Relaxed structures: amorphous SiO2/HfO2 with an oxide layer of 75% W and 25% Th

Each slab has the added oxide between SiO2 below and HfO2 above. Learned potentials melted, quenched and relaxed it. DFT then relaxed only its middle, for up to 12 steps.

A slab (Hf24O118Si24Th2W6), relaxed in r2SCAN:
174
Lattice="10.5 0 0 0 10.5 0 0 0 31" pbc="T T F"
O 2.996 5.014 5.247
O 5.366 3.873 5.648
O 5.246 6.572 5.588
Si 4.455 5.193 5.95
O 0.257 4.085 6.212
O 7.318 8.254 6.183
Si 1.819 4.564 6.315
O 7.016 1.911 6.387
O 10.146 8.079 6.537
Si 5.887 7.631 6.673
O 3.101 0.407 6.768
O 2.465 3.141 6.836
Si 5.922 2.995 6.908
O 4.772 8.794 6.926
O 1.563 6.036 6.978
Si 8.675 8.676 7.02
O 8.685 10.321 7.069
Si 8.118 1.306 7.421
Si 0.922 7.451 7.417
O 2.119 8.527 7.355
Si 3.167 1.871 7.516
O 9.255 2.443 7.532
Si 3.418 9.474 7.501
O 4.248 5.209 7.608
O 4.739 2.2 7.664
Si 10.026 3.853 7.665
O 6.521 4.073 7.999
O 6.17 6.789 8.046
O 9.201 5.213 8.066
O 8.483 7.932 8.446
Si 5.619 5.339 8.518
O 7.323 1.287 8.836
O 0.644 3.569 8.819
O 0.328 7.123 8.911
O 2.486 1.594 8.972
Si 9.276 6.598 8.964
O 3.622 9.763 9.104
O 6.319 9.406 9.369
Si 1.505 2.592 9.855
Si 6.891 0.315 9.983
O 5.272 5.149 10.032
O 2.789 7.405 10.085
Si 4.873 9.702 10.099
O 8.638 6.199 10.407
O 5.435 0.665 10.699
O 0.708 1.54 10.862
O 2.292 3.612 10.852
O 8.142 0.255 10.961
O 1.709 9.642 11.208
O 4.788 8.735 11.375
W 1.926 7.741 11.5
Si 5.37 4.774 11.591
O 0.033 7.883 11.611
O 5.54 3.205 11.888
O 1.532 5.965 11.942
Si 8.101 6.139 11.943
Si 1.028 0.389 11.976
Si 2.451 4.627 12.115
O 6.543 5.764 12.109
O 3.96 5.234 12.226
Si 8.504 0.745 12.454
O 9.065 2.256 12.537
O 8.276 7.644 12.623
O 9.854 10.185 12.596
O 8.868 4.936 12.73
Si 9.672 8.438 12.835
Si 4.462 8.889 12.939
O 2.986 8.125 13.017
O 1.752 0.692 13.321
O 7.247 0.513 13.388
Hf 5.716 1.929 13.413
Si 8.625 3.525 13.517
O 4.487 10.369 13.528
O 2.071 4.065 13.556
O 5.471 7.923 13.822
O 7.14 3.221 14.04
O 10.221 8.22 14.292
O 4.357 2.227 14.742
O 9.706 3.527 14.731
Th 2.926 0.569 15.361
O 1.326 2.236 15.365
Th 2.257 4.711 15.633
W 5.324 7.576 15.622
O 1.251 6.678 15.712
O 4.318 6.127 15.803
Si 0.455 8.091 15.764
O 1.281 9.456 16.032
O 9.492 0.82 16.067
W 10.232 2.46 16.207
O 4.449 8.96 16.215
O 6.952 7.451 16.343
O 9.72 8.184 16.888
O 8.586 3.207 16.985
O 0.732 3.796 17.197
O 3.087 1.752 17.354
O 8.706 5.768 17.788
O 0.376 1.52 17.931
O 2.901 4.686 17.916
Hf 9.927 10.161 17.875
W 8.184 7.394 18.087
O 6.358 4.586 18.205
O 7.901 9.435 18.176
W 7.752 3.486 18.549
O 7.01 1.877 18.63
Hf 1.948 2.546 18.638
O 1.208 6.696 18.731
O 6.634 7.087 18.892
O 0.896 9.35 18.878
W 2.427 5.631 19.391
O 9.289 3.507 19.598
Hf 6.978 0.098 19.722
O 9.306 0.305 19.686
O 3.969 6.709 19.686
O 9.209 7.523 19.76
O 5.028 0.003 19.912
O 4.223 4.06 19.972
Hf 5.735 5.437 20.007
O 1.679 4.168 20.258
Hf 0.755 8.18 20.375
O 2.544 1.734 20.481
O 7.067 4.036 20.551
O 7.539 1.439 21.234
O 1.871 6.578 21.16
O 2.421 9.088 21.154
O 7.597 9.305 21.228
Hf 3.745 0.205 21.337
O 6.579 6.608 21.388
Hf 9.111 0.336 21.636
Hf 3.344 3.47 21.582
Hf 8.752 3.665 21.558
Hf 8.281 7.427 21.648
Hf 3.664 7.402 21.694
O 9.404 5.52 21.997
O 10.076 8.887 21.995
O 4.521 1.981 22.137
O 9.997 2.106 22.132
O 4.336 5.43 22.085
O 4.726 9.02 22.174
O 8.636 0.27 23.748
O 8.636 3.747 23.749
O 8.649 7.258 23.744
O 3.384 0.269 23.759
O 3.386 3.748 23.757
O 3.398 7.258 23.754
O 0.676 7.256 23.945
O 5.925 7.257 23.942
O 0.666 0.26 23.954
O 5.913 0.26 23.953
O 0.666 3.753 23.955
O 5.915 3.753 23.953
Hf 4.797 2.007 24.245
Hf 10.049 2.006 24.238
Hf 4.81 5.506 24.235
Hf 10.062 5.504 24.231
Hf 4.809 9.007 24.237
Hf 10.062 9.007 24.229
Hf 2.139 0.258 25.345
Hf 7.392 0.258 25.337
Hf 2.141 3.753 25.344
Hf 7.393 3.753 25.337
Hf 2.147 7.255 25.338
Hf 7.399 7.256 25.329
O 3.435 2.009 25.726
O 8.686 2.008 25.717
O 3.443 5.505 25.708
O 8.694 5.505 25.7
O 3.443 9.009 25.709
O 8.694 9.009 25.698
O 0.992 2.006 25.767
O 6.244 2.008 25.766
O 1.002 5.509 25.762
O 6.254 5.511 25.758
O 1.002 9.003 25.761
O 6.255 9.004 25.759

A slab (Hf24O118Si24Th2W6), relaxed in r2SCAN:
174
Lattice="10.5 0 0 0 10.5 0 0 0 31" pbc="T T F"
O 10.183 8.895 5.402
O 0.717 1.18 5.625
O 9.416 6.224 5.673
O 10.373 3.712 5.751
O 7.665 4.291 6.023
O 4.187 0.811 6.12
Si 0.645 10.102 6.097
O 5.076 3.48 6.165
Si 9.2 7.764 6.168
O 7.568 8.087 6.222
O 2.51 2.918 6.302
Si 9.216 4.729 6.327
O 2.205 9.547 6.253
Si 0.905 2.618 6.428
O 4.89 8.663 6.575
Si 3.995 2.358 6.694
O 5.842 6.102 6.732
Si 6.223 4.49 6.771
Si 3.746 9.859 6.793
Si 6.169 7.696 7.031
O 10.27 10.38 7.43
O 9.73 7.758 7.703
O 0.59 2.769 8.048
O 9.373 4.705 7.957
O 4.166 2.169 8.314
O 6.368 3.982 8.298
Si 9.988 9.17 8.444
O 3.679 10.112 8.414
O 6.127 0.39 8.595
O 6.428 7.874 8.654
Si 10.389 3.931 8.97
Si 4.596 0.791 9.076
O 0.977 9.071 9.065
O 8.571 9.499 9.121
O 0.935 4.963 9.625
Si 7.4 0.044 9.688
Si 5.969 4.349 9.829
O 5.373 5.854 9.872
O 7.877 1.517 10.119
Si 5.806 7.387 10.091
O 9.699 3.277 10.262
O 9.158 7.036 10.31
O 4.723 3.552 10.509
O 4.619 8.416 10.503
Si 1.099 8.677 10.625
O 4.591 0.868 10.651
O 7.234 3.993 10.781
O 1.593 7.153 10.793
Si 8.339 2.809 10.974
Si 1.299 5.601 11.056
O 7.33 9.713 11.114
O 2.329 9.454 11.246
O 6.835 7.297 11.349
W 8.544 8.143 11.444
O 10.21 9.137 11.357
O 2.614 4.827 11.567
Si 3.815 3.829 11.805
Si 3.726 8.876 11.783
Si 4.376 1.116 12.226
O 0.26 5.571 12.295
O 3.373 2.379 12.381
O 8.621 2.508 12.537
O 3.952 10.17 12.759
O 3.994 7.69 12.864
O 4.735 4.534 12.969
O 5.721 1.344 13.072
O 9.083 7.44 13.073
Si 10.342 6.457 13.591
O 7.371 5.131 13.843
O 7.857 0.376 13.962
Si 8.743 1.753 13.975
O 5.897 9.18 14.121
Si 6.276 0.266 14.205
O 1.071 7.36 14.224
Si 4.655 8.164 14.291
O 10.163 1.13 14.394
W 5.761 5.09 14.368
O 9.893 5.476 14.749
O 5.303 6.782 14.919
O 3.424 8.647 15.189
O 8.299 2.666 15.284
O 5.841 0.825 15.633
O 5.672 3.971 15.714
O 0.983 9.624 15.782
W 1.765 7.998 15.895
O 8.961 8.908 15.997
Hf 10.002 0.427 16.268
O 0.417 2.31 16.546
Th 9.737 4.26 16.519
O 2.719 6.462 16.462
O 2.561 3.625 16.764
O 0.322 7.287 16.875
O 3.456 1.1 17.056
Th 6.476 2.167 17.167
O 8.278 0.67 17.432
W 8.983 7.884 17.439
O 8.466 6.102 17.506
W 2.101 2.03 17.555
O 2.525 8.791 17.689
O 7.961 3.683 17.88
O 0.845 0.526 18.014
Hf 2.793 5.23 17.998
O 7.414 8.475 18.127
O 0.743 4.771 18.323
O 4.623 4.428 18.387
O 5.123 9.511 18.586
O 9.8 8.862 18.759
W 3.603 8.925 19.127
O 3.775 7.014 19.191
O 2.343 2.496 19.276
Hf 7.756 10.151 19.263
O 6.45 1.203 19.439
Hf 7.954 4.979 19.491
Hf 0.742 9.989 19.774
O 2.781 0.035 19.858
O 9.463 0.492 20.025
O 2.589 5.175 20.138
O 9.415 6.011 20.162
O 6.466 6.285 20.197
O 9.268 3.5 20.289
Hf 4.839 4.829 20.289
O 1.61 8.268 20.253
Hf 0.487 4.745 20.38
O 6.601 3.787 20.596
O 7.208 9.115 20.891
O 4.179 8.571 21.084
O 4.242 3.136 21.186
Hf 2.717 1.774 21.255
Hf 6.042 1.935 21.311
Hf 2.633 6.953 21.297
Hf 9.739 1.925 21.399
Hf 5.95 7.782 21.424
O 1.021 3.072 21.468
O 0.924 0.556 21.679
O 4.448 0.769 21.877
O 7.862 1.231 21.906
O 0.992 5.987 21.911
O 4.46 6.09 21.891
O 2.665 1.985 23.491
O 6.164 1.982 23.491
O 9.67 1.987 23.493
O 2.663 7.234 23.489
O 6.167 7.231 23.487
O 9.675 7.237 23.49
O 2.661 4.707 23.688
O 6.163 4.705 23.684
O 9.665 4.707 23.684
O 2.666 9.957 23.691
O 6.165 9.955 23.685
O 9.667 9.957 23.69
Hf 0.916 0.572 23.977
Hf 4.414 0.571 23.976
Hf 7.914 0.569 23.976
Hf 0.914 5.824 23.974
Hf 4.412 5.819 23.97
Hf 7.913 5.819 23.972
Hf 2.661 3.234 25.076
Hf 6.161 3.233 25.076
Hf 9.664 3.236 25.077
Hf 2.665 8.483 25.076
Hf 6.165 8.481 25.074
Hf 9.668 8.485 25.078
O 0.914 1.943 25.449
O 4.413 1.938 25.449
O 7.91 1.938 25.448
O 0.914 7.191 25.45
O 4.416 7.186 25.443
O 7.915 7.188 25.443
O 0.91 4.385 25.503
O 4.413 4.379 25.497
O 7.913 4.38 25.499
O 0.917 9.633 25.506
O 4.417 9.628 25.501
O 7.913 9.629 25.502

A slab (Hf24O118Si24Th2W6), relaxed in r2SCAN:
174
Lattice="10.5 0 0 0 10.5 0 0 0 31" pbc="T T F"
O 1.71 0.561 5.46
O 2.025 3.406 5.588
O 9.518 6.581 5.84
O 8.828 3.955 5.899
O 2.77 6.049 5.85
O 10.242 9.147 5.934
O 4.935 7.755 5.963
O 2.35 8.626 5.968
Si 1.447 2 6.181
O 10.325 1.927 6.304
Si 1.227 9.735 6.303
O 7.623 1.511 6.409
Si 3.375 7.465 6.418
O 7.717 8.217 6.515
Si 2.111 4.739 6.564
Si 9.323 7.994 6.622
Si 8.882 2.516 6.676
Si 9.522 5.212 6.683
Si 6.15 8.318 6.935
O 5.924 9.937 7.027
O 0.576 4.932 7.062
Si 6.875 0.625 7.575
O 2.175 1.933 7.638
O 3.033 4.495 7.859
O 1.116 10.161 7.893
O 3.365 7.484 8.044
O 8.635 5.38 8.05
O 9.944 7.774 8.128
O 8.842 2.826 8.274
O 5.944 7.46 8.315
O 8.086 10.448 8.42
O 5.98 1.523 8.567
Si 1.67 0.915 8.791
Si 8.258 4.146 9.025
Si 4.543 7.228 9.133
O 6.67 3.954 9.249
Si 3.361 4.425 9.438
O 3.02 0.352 9.603
Si 5.781 2.672 9.664
O 4.267 3.128 9.697
Si 9.852 7.822 9.745
O 4.231 5.783 9.802
O 0.862 1.769 9.901
Si 8.473 10.3 9.989
O 4.202 8.493 10.078
O 9.814 9.416 10.12
O 8.421 7.24 10.344
O 2.086 4.104 10.391
O 8.983 4.441 10.416
O 0.669 7.151 10.472
O 8.644 1.242 10.7
Si 3.301 9.722 10.706
O 7.295 9.509 10.796
O 6.202 2.139 11.122
Si 1.414 2.77 11.111
O 1.828 9.287 11.257
Si 7.465 8.028 11.45
Si 7.617 1.768 11.835
O 5.931 7.527 11.771
Si 1.544 7.765 11.751
O 0.199 3.373 12.012
Si 9.311 4.167 11.964
O 4.207 9.746 12.095
O 2.26 1.944 12.188
O 3.084 7.286 12.182
Si 4.52 8.136 12.423
O 8.147 3.171 12.528
O 9.365 5.51 12.841
O 8.356 7.955 12.809
O 7.347 0.787 13.035
O 0.532 7.59 13.009
Si 9.551 7.022 13.405
O 4.823 8.087 14.031
O 4.266 2.387 14.272
Th 2.33 1.679 14.443
Th 6.323 1.91 14.663
O 9.426 7.015 15.019
O 3.376 9.994 15.221
O 0.348 0.702 15.296
O 1.436 3.659 15.398
O 6.123 10.258 15.41
O 6.573 4.034 15.528
W 4.82 9.07 15.613
O 6.984 7.913 15.82
O 8.296 1.91 15.867
W 8.278 7.026 16.54
W 9.758 1.246 16.613
O 4.518 7.733 16.832
O 2.198 5.924 16.929
O 3.012 1.736 16.972
W 1.076 4.515 16.957
O 10.025 5.346 17.01
O 5.687 2.175 17.111
O 7.355 5.682 17.201
W 6.465 3.854 17.32
O 0.002 2.608 17.434
O 4.78 10.146 17.592
O 9.309 10.437 17.706
O 8.636 7.975 17.991
O 1.872 8.626 18.099
W 4.106 1.154 18.209
O 5.107 4.622 18.183
Hf 3.169 7.255 18.215
O 7.812 3.519 18.478
O 1.786 3.914 18.525
O 4.837 2.227 19.54
O 2.943 0.545 19.579
Hf 8.89 9.344 19.567
O 7.354 0.074 19.883
O 3.342 5.77 19.911
O 0.061 7.996 19.863
O 3.518 8.292 19.939
O 10.474 0.036 20.033
O 6.819 5.675 20.085
Hf 1.674 9.255 20.056
O 10.329 5.169 20.219
Hf 5.136 4.341 20.328
Hf 8.412 4.314 20.382
Hf 1.779 4.345 20.497
O 8.989 2.519 20.983
O 6.649 3.275 21.103
O 1.332 2.568 21.171
O 8.463 8.033 21.163
O 3.563 3.493 21.279
Hf 7.043 1.27 21.415
Hf 3.36 1.504 21.49
Hf 10.384 6.842 21.494
Hf 10.402 1.258 21.611
Hf 3.548 7.098 21.613
Hf 6.838 6.967 21.67
O 1.679 8.03 21.724
O 5.272 8.093 21.798
O 1.792 0.213 22.006
O 5.142 0.672 21.969
O 5.096 5.542 22.036
O 8.607 5.542 22.072
O 1.623 5.571 22.077
O 8.66 0.244 22.154
O 3.408 1.485 23.718
O 6.908 1.492 23.724
O 10.402 1.489 23.712
O 3.416 6.733 23.714
O 6.923 6.74 23.718
O 10.407 6.735 23.709
O 3.413 4.206 23.914
O 6.912 4.213 23.921
O 10.412 4.207 23.91
O 3.415 9.458 23.906
O 6.913 9.462 23.913
O 10.409 9.461 23.903
Hf 1.66 0.073 24.192
Hf 5.163 0.076 24.204
Hf 8.661 0.081 24.198
Hf 1.662 5.319 24.196
Hf 5.163 5.324 24.203
Hf 8.665 5.328 24.2
Hf 3.408 2.735 25.306
Hf 6.91 2.742 25.31
Hf 10.408 2.736 25.302
Hf 3.414 7.987 25.296
Hf 6.918 7.99 25.302
Hf 10.413 7.989 25.292
O 1.653 1.439 25.667
O 5.156 1.442 25.68
O 8.661 1.447 25.676
O 1.66 3.883 25.73
O 5.157 3.885 25.734
O 8.662 3.89 25.731
O 1.662 6.692 25.662
O 5.168 6.693 25.673
O 8.672 6.696 25.675
O 1.664 9.133 25.717
O 5.163 9.133 25.726
O 8.666 9.14 25.724

A slab (Hf24O118Si24Th2W6), relaxed in r2SCAN:
174
Lattice="10.5 0 0 0 10.5 0 0 0 31" pbc="T T F"
O 8.546 9.016 5.451
O 9.991 1.163 5.648
O 8.214 6.169 5.681
O 1.482 3.083 6.077
O 9.409 3.753 6.094
Si 7.879 7.685 6.215
Si 9.007 10.452 6.203
O 6.736 4.058 6.277
O 7.59 0.715 6.42
Si 10.462 2.546 6.437
O 2.165 5.665 6.36
O 6.249 7.796 6.37
Si 8.198 4.75 6.524
O 4.088 3.887 6.697
O 3.49 7.952 6.664
Si 2.477 4.132 6.845
O 5.176 10.099 6.886
Si 4.969 8.501 7.108
Si 5.566 3.624 7.325
Si 2.273 7.023 7.258
O 0.841 7.789 7.307
Si 6.334 0.602 7.438
O 9.816 9.944 7.528
O 5.664 2.043 7.638
O 8.616 7.689 7.652
O 10.492 2.224 8.02
Si 10.016 8.405 8.029
O 8.33 4.993 8.141
O 2.137 4.033 8.43
O 5.89 4.426 8.724
O 4.992 8.235 8.697
O 6.987 0.029 8.803
O 2.608 6.528 8.783
O 2.677 9.005 9.11
O 1.223 0.567 9.427
Si 7.31 4.896 9.405
Si 3.604 7.73 9.44
Si 0.258 1.819 9.538
O 0.119 8.68 9.609
Si 1.928 4.23 9.97
Si 1.477 9.607 9.982
O 8.058 3.7 10.235
O 9.413 1.442 10.345
Si 6.536 0.047 10.392
O 0.973 2.981 10.381
O 3.472 4.191 10.462
O 4.927 10.339 10.596
O 6.718 5.749 10.694
O 1.233 5.413 10.833
O 6.916 1.489 11.044
O 3.865 7.408 10.961
Si 8.288 2.344 11.064
O 7.432 9.442 11.181
O 2.324 9.91 11.409
O 3.434 1.839 11.503
Si 3.734 0.266 11.653
Si 3.676 3.381 11.837
Si 6.096 5.151 12.117
O 5.231 3.754 12.206
Si 1.473 5.252 12.449
O 8.764 2.71 12.587
Si 3.807 7.11 12.551
O 2.403 3.913 12.75
O 8.601 7.652 12.74
Si 7.727 9.089 12.74
O 5.144 6.233 12.808
O 2.402 6.448 12.949
O 4.445 0.24 13.113
O 7.394 4.844 13.083
O 10.476 5.467 13.052
O 6.314 8.759 13.44
O 3.802 8.379 13.474
O 8.477 10.157 13.659
Si 8.115 3.556 13.801
W 9.19 6.495 14.043
W 4.934 9.534 14.507
O 7.318 2.452 14.698
O 9.104 4.385 14.836
O 0.416 10.421 14.875
O 10.263 7.459 14.957
O 7.766 6.629 15.146
O 6.155 0.103 15.305
O 3.248 10.164 15.339
O 1.284 4.368 15.382
O 5.982 4.476 15.623
O 5.097 8.132 15.745
Th 8.558 0.386 15.777
O 4.232 2.321 15.896
W 5.918 2.841 16.112
W 1.626 10.309 16.128
W 10.446 4.148 16.408
O 9.783 2.397 16.606
Hf 6.643 7.405 16.695
O 1.891 1.517 16.817
O 8.265 8.763 16.802
O 1.656 8.674 16.933
O 9.927 5.738 17.109
O 7.171 1.752 17.203
O 10.424 10.408 17.446
O 4.496 0.244 17.676
O 6.155 5.891 17.76
Th 10.161 8.012 17.848
O 5.426 3.174 17.937
Hf 3.574 2.088 17.997
O 0.882 3.73 18.009
O 5.928 8.583 18.331
Hf 0.238 1.683 18.599
O 2.175 0.946 19.102
W 5.238 9.985 19.116
O 8.847 1.271 19.153
Hf 6.878 2.234 19.267
O 3.082 3.636 19.324
O 8.05 3.899 19.329
O 8.167 6.855 19.274
O 1.976 6.678 19.378
Hf 6.589 5.566 19.629
O 6.807 0.117 19.841
O 4.744 1.543 19.809
Hf 1.392 4.802 19.772
O 9.95 8.662 19.958
O 3.932 9.284 20.143
O 0.246 3.079 20.286
O 5.064 6.601 20.393
O 5.83 3.768 20.486
O 0.254 0.489 20.693
O 10.312 5.552 20.844
Hf 2.162 0.124 20.914
Hf 8.812 0.076 20.894
Hf 3.274 7.158 20.858
Hf 9.022 7.21 21.028
Hf 4.015 3.33 21.062
Hf 9.074 3.803 21.068
O 2.711 5.155 21.421
O 7.976 1.959 21.455
O 7.793 5.467 21.527
O 2.659 1.906 21.618
O 2.133 8.717 21.612
O 7.917 8.856 21.588
O 3.774 0.107 23.18
O 9.027 0.109 23.189
O 3.773 3.611 23.182
O 9.023 3.612 23.189
O 3.775 7.109 23.18
O 9.026 7.108 23.188
O 1.247 0.114 23.38
O 6.499 0.116 23.38
O 1.245 3.613 23.377
O 6.498 3.615 23.38
O 1.248 7.113 23.379
O 6.499 7.115 23.382
Hf 2.361 1.865 23.665
Hf 7.613 1.865 23.672
Hf 2.362 5.363 23.665
Hf 7.613 5.364 23.674
Hf 2.363 8.863 23.665
Hf 7.614 8.864 23.673
Hf 5.026 0.113 24.765
Hf 10.278 0.113 24.772
Hf 5.026 3.613 24.766
Hf 10.278 3.613 24.771
Hf 5.026 7.113 24.767
Hf 10.278 7.113 24.771
O 3.731 1.862 25.136
O 8.983 1.865 25.145
O 3.733 5.365 25.137
O 8.984 5.365 25.147
O 3.733 8.861 25.138
O 8.985 8.861 25.146
O 0.924 1.864 25.193
O 6.172 1.864 25.193
O 0.926 5.362 25.192
O 6.173 5.363 25.194
O 0.925 8.864 25.192
O 6.173 8.866 25.193

A slab (Hf24O118Si24Th2W6), relaxed in r2SCAN:
174
Lattice="10.5 0 0 0 10.5 0 0 0 31" pbc="T T F"
O 1.194 2.421 5.408
O 9.444 0.815 5.768
O 3.773 2.955 5.833
O 1.853 4.984 5.791
O 1.628 7.661 5.886
O 5.391 8.342 6.042
Si 2.246 3.444 6.126
O 3.962 6.274 6.112
O 7.312 9.922 6.067
O 5.031 0.62 6.182
Si 0.433 1.247 6.23
O 1.341 10.381 6.187
O 9.752 8.802 6.356
Si 2.404 6.354 6.481
O 6.418 5.698 6.613
Si 0.856 8.887 6.624
Si 8.786 10.09 6.62
Si 4.861 2.137 6.74
Si 5.823 9.786 6.656
O 6.269 3.005 6.752
Si 5.295 6.881 6.756
Si 6.443 4.4 7.605
O 0.125 1.775 7.733
O 2.088 3.343 7.725
O 2.34 6.485 8.11
O 1.108 8.76 8.222
O 8.699 10.322 8.235
O 4.353 1.982 8.292
O 5.719 9.681 8.284
O 5.27 7.155 8.358
O 5.158 4.375 8.601
O 7.704 4.504 8.636
Si 0.986 2.712 8.713
Si 1.553 7.498 9.123
Si 5.941 8.342 9.213
Si 4.773 3.026 9.449
O 0.121 3.906 9.361
O 7.516 8.278 9.509
Si 8.97 4.053 9.629
Si 8.37 9.69 9.715
O 1.495 1.746 9.89
O 0.502 6.645 9.986
O 8.642 2.549 10.126
O 2.502 8.248 10.232
O 6.066 2.556 10.268
O 5.031 8.767 10.442
O 7.379 0.275 10.464
O 3.621 2.988 10.568
Si 7.37 1.838 10.804
O 9.048 5.15 10.808
O 9.42 9.296 10.857
Si 2.635 1.765 11.028
Si 3.579 9.14 11.035
O 3.258 0.259 11.094
Si 10.469 5.827 11.293
O 1.07 4.753 11.873
O 7.47 2.097 12.428
O 2.024 2.299 12.442
O 6.561 7.842 12.445
O 10.06 6.773 12.514
O 3.811 8.619 12.545
Th 8.684 8.39 12.831
O 10.01 2.963 12.866
Si 1.056 3.518 12.923
Si 5.147 7.964 13.206
O 8.637 0.034 13.695
W 8.804 1.816 13.697
O 4.638 6.482 13.694
O 0.544 9.127 13.921
O 1.368 3.921 14.459
O 5.461 8.966 14.474
O 0.217 1.273 14.598
O 2.868 10.447 14.669
Si 4.117 6.001 15.131
W 1.015 10.291 15.109
O 8.226 2.434 15.175
O 7.646 7.843 15.199
O 2.504 6.046 15.346
O 4.561 4.44 15.431
Si 1.373 4.936 15.747
O 10.361 5.603 15.87
O 4.298 1.83 16.047
Si 3.674 0.314 16.066
O 7.465 5.389 16.085
W 6.399 8.729 16.101
O 4.837 7.02 16.185
O 10.265 9.767 16.383
O 7.559 10.1 16.415
O 4.773 9.841 16.686
O 2.258 0.269 16.934
W 4.554 3.435 17.029
W 8.877 5.504 17.02
O 1.612 4.245 17.18
W 9.032 0.025 17.705
O 6.163 3.503 17.66
O 3.976 5.013 17.856
O 6.359 8.055 17.853
O 8.684 6.876 18.138
O 2.477 7.453 18.09
O 8.701 4.171 18.202
Hf 4.385 7.106 18.18
O 10.427 0.947 18.326
O 7.821 1.212 18.351
O 3.471 2.645 18.392
O 8.888 9.268 18.9
Th 2.14 0.843 19.197
Hf 2.303 4.453 19.17
O 4.041 8.773 19.528
O 6.01 6.073 19.569
Hf 7.206 4.162 19.7
O 1.111 2.805 19.822
Hf 7.484 7.637 19.792
O 0.928 5.927 19.857
O 3.499 6.073 19.921
O 1.119 9.416 19.899
O 5.985 2.479 19.952
Hf 2.222 7.689 20.11
O 6.593 9.537 20.123
Hf 7.326 0.949 20.311
O 8.326 5.651 20.542
O 8.448 2.879 20.624
O 3.748 0.71 20.889
O 3.397 3.863 20.931
O 8.992 7.968 21.121
O 9.026 0.549 21.242
Hf 10.285 2.44 21.339
Hf 4.865 9.409 21.277
Hf 4.67 2.495 21.436
Hf 4.851 6.054 21.403
Hf 10.097 6.072 21.361
Hf 10.274 9.503 21.402
O 6.18 7.613 21.73
O 0.948 0.791 21.837
O 6.003 4.309 21.788
O 3.598 7.791 21.753
O 6.078 0.77 21.937
O 0.406 4.267 21.931
O 0.886 7.695 21.868
O 4.915 2.494 23.51
O 10.165 2.496 23.509
O 4.913 5.997 23.509
O 10.164 5.997 23.507
O 4.913 9.495 23.508
O 10.164 9.498 23.507
O 2.193 2.488 23.705
O 7.442 2.49 23.706
O 2.192 5.987 23.704
O 7.443 5.988 23.707
O 2.192 9.489 23.704
O 7.442 9.489 23.704
Hf 1.079 0.739 23.993
Hf 6.329 0.738 23.992
Hf 1.08 4.239 23.993
Hf 6.33 4.24 23.994
Hf 1.08 7.739 23.991
Hf 6.329 7.739 23.993
Hf 3.665 2.488 25.095
Hf 8.916 2.489 25.094
Hf 3.664 5.988 25.094
Hf 8.916 5.989 25.093
Hf 3.665 9.487 25.093
Hf 8.915 9.489 25.093
O 2.52 0.738 25.519
O 4.961 0.74 25.465
O 7.77 0.739 25.517
O 10.211 0.743 25.466
O 2.519 4.237 25.519
O 4.96 4.243 25.465
O 7.77 4.239 25.521
O 10.211 4.244 25.463
O 2.52 7.737 25.517
O 4.96 7.743 25.466
O 7.771 7.739 25.518
O 10.211 7.744 25.463
